Relaxed structures: Pm-3m YZn(110) on P63mc AlN(11-20)

3 cells of YZn(110) on 2 of AlN(11-20), with [1-10] along [0001]; the film is strained by +0.8% and −1.1% in the plane and +0.1% along its normal. The learned potential PET-MAD placed the film on the substrate, for up to three pairs of terminations. DFT then relaxed up to 6 Å on each side of the interface, with the rest of the substrate held and the rest of the film rigid, and the same atoms of each slab alone.

The interface (48 Al, 48 N, 15 Y and 15 Zn atoms), relaxed in r2SCAN+rVV10:
126
Lattice="4.9718 0 0 0 10.7442 0 0 0 43.2" pbc="T T F"
N 3.107 0.896 7.01
N 0.623 4.478 7.011
N 3.107 6.269 7.01
N 0.623 9.85 7.011
Al 4.869 0.734 7.181
Al 2.385 4.64 7.178
Al 4.869 6.106 7.181
Al 2.385 10.012 7.178
N 0.591 1.79 8.53
Al 2.488 1.804 8.493
Al 0.001 3.568 8.492
N 3.077 3.582 8.528
N 0.591 7.162 8.53
Al 2.488 7.176 8.493
Al 0.001 8.94 8.492
N 3.077 8.954 8.528
N 3.063 0.905 10.086
Al 4.963 0.891 10.105
N 0.577 4.468 10.085
Al 2.478 4.482 10.104
N 3.063 6.277 10.086
Al 4.963 6.263 10.105
N 0.577 9.84 10.085
Al 2.478 9.854 10.104
N 0.582 1.79 11.638
Al 2.478 1.794 11.64
N 3.068 3.582 11.637
Al 4.963 3.579 11.64
N 0.582 7.162 11.638
Al 2.478 7.166 11.64
N 3.068 8.954 11.637
Al 4.963 8.951 11.64
N 3.066 0.895 13.187
Al 4.963 0.895 13.187
N 0.58 4.477 13.187
Al 2.478 4.477 13.187
N 3.066 6.267 13.187
Al 4.963 6.267 13.187
N 0.58 9.849 13.187
Al 2.478 9.849 13.187
N 0.58 1.791 14.737
Al 2.478 1.791 14.737
N 3.066 3.581 14.737
Al 4.963 3.581 14.737
N 0.58 7.163 14.737
Al 2.478 7.163 14.737
N 3.066 8.954 14.737
Al 4.963 8.954 14.737
N 3.066 0.895 16.288
Al 4.963 0.895 16.288
N 0.58 4.477 16.288
Al 2.478 4.477 16.288
N 3.066 6.267 16.288
Al 4.963 6.267 16.288
N 0.58 9.849 16.288
Al 2.478 9.849 16.288
N 0.58 1.791 17.839
Al 2.478 1.791 17.839
N 3.066 3.581 17.839
Al 4.963 3.581 17.839
N 0.58 7.163 17.839
Al 2.478 7.163 17.839
N 3.066 8.954 17.839
Al 4.963 8.954 17.839
N 3.063 0.9 19.401
Al 4.962 0.895 19.404
N 0.579 4.475 19.374
Al 2.476 4.474 19.397
N 3.063 6.267 19.39
Al 4.959 6.269 19.376
N 0.579 9.853 19.39
Al 2.477 9.852 19.402
N 3.068 3.57 20.95
Al 4.96 3.554 20.902
N 0.574 7.188 20.899
Al 2.467 7.177 20.936
Al 4.963 8.976 20.95
N 0.571 1.769 20.974
Al 2.471 1.778 20.968
N 3.064 8.971 20.965
N 0.606 4.502 22.381
Al 4.937 6.263 22.41
N 3.049 0.903 22.547
Al 2.494 4.481 22.51
N 3.053 6.262 22.477
N 0.596 9.87 22.52
Al 4.948 0.919 22.59
Al 2.493 9.845 22.562
Al 0.041 3.688 23.911
N 0.545 7.089 23.922
Al 2.384 7.15 24.034
Al 0.04 8.838 23.978
Al 2.405 1.835 24.068
N 0.522 1.893 24.113
N 3.106 3.611 24.102
N 3.124 8.911 24.079
Zn 1.929 4.679 25.666
Y 4.661 6.414 25.944
Y 3.559 10.098 26.062
Zn 1.382 1.081 26.306
Y 4.117 2.853 26.334
Zn 1.018 8.966 26.524
Y 1.87 6.811 28.539
Y 1.74 3.261 28.741
Zn 4.299 4.998 28.748
Zn 4.314 8.516 28.675
Zn 4.201 1.344 28.824
Y 1.694 10.434 28.876
Zn 1.72 1.354 31.248
Y 4.206 3.144 31.248
Zn 1.72 4.935 31.248
Y 4.206 6.726 31.248
Zn 1.72 8.516 31.248
Y 4.206 10.307 31.248
Y 1.722 3.142 33.731
Y 1.722 6.723 33.731
Y 1.722 10.305 33.731
Zn 4.212 1.354 33.816
Zn 4.212 4.935 33.816
Zn 4.212 8.516 33.816
Zn 1.722 1.352 36.156
Zn 1.722 4.933 36.156
Zn 1.722 8.514 36.156
Y 4.21 3.142 36.265
Y 4.21 6.723 36.265
Y 4.21 10.305 36.265

The strained slab of Pm-3m YZn(110) alone (15 Y and 15 Zn atoms), relaxed in r2SCAN+rVV10:
30
Lattice="4.9718 0 0 0 10.7442 0 0 0 23.04" pbc="T T F"
Y 4.155 3.144 6.504
Y 4.155 6.725 6.504
Y 4.155 10.307 6.504
Zn 1.667 1.353 6.615
Zn 1.667 4.934 6.615
Zn 1.667 8.516 6.615
Zn 4.157 1.354 8.953
Y 1.668 3.142 9.038
Zn 4.157 4.936 8.953
Y 1.668 6.723 9.038
Zn 4.157 8.517 8.953
Y 1.668 10.305 9.038
Zn 1.666 1.355 11.519
Y 4.151 3.145 11.519
Zn 1.666 4.936 11.519
Y 4.151 6.727 11.519
Zn 1.666 8.518 11.519
Y 4.151 10.308 11.519
Y 1.667 3.143 14.001
Y 1.667 6.725 14.001
Y 1.667 10.306 14.001
Zn 4.157 1.355 14.086
Zn 4.157 4.936 14.086
Zn 4.157 8.517 14.086
Zn 1.667 1.353 16.426
Zn 1.667 4.934 16.426
Zn 1.667 8.515 16.426
Y 4.155 3.143 16.536
Y 4.155 6.724 16.536
Y 4.155 10.306 16.536
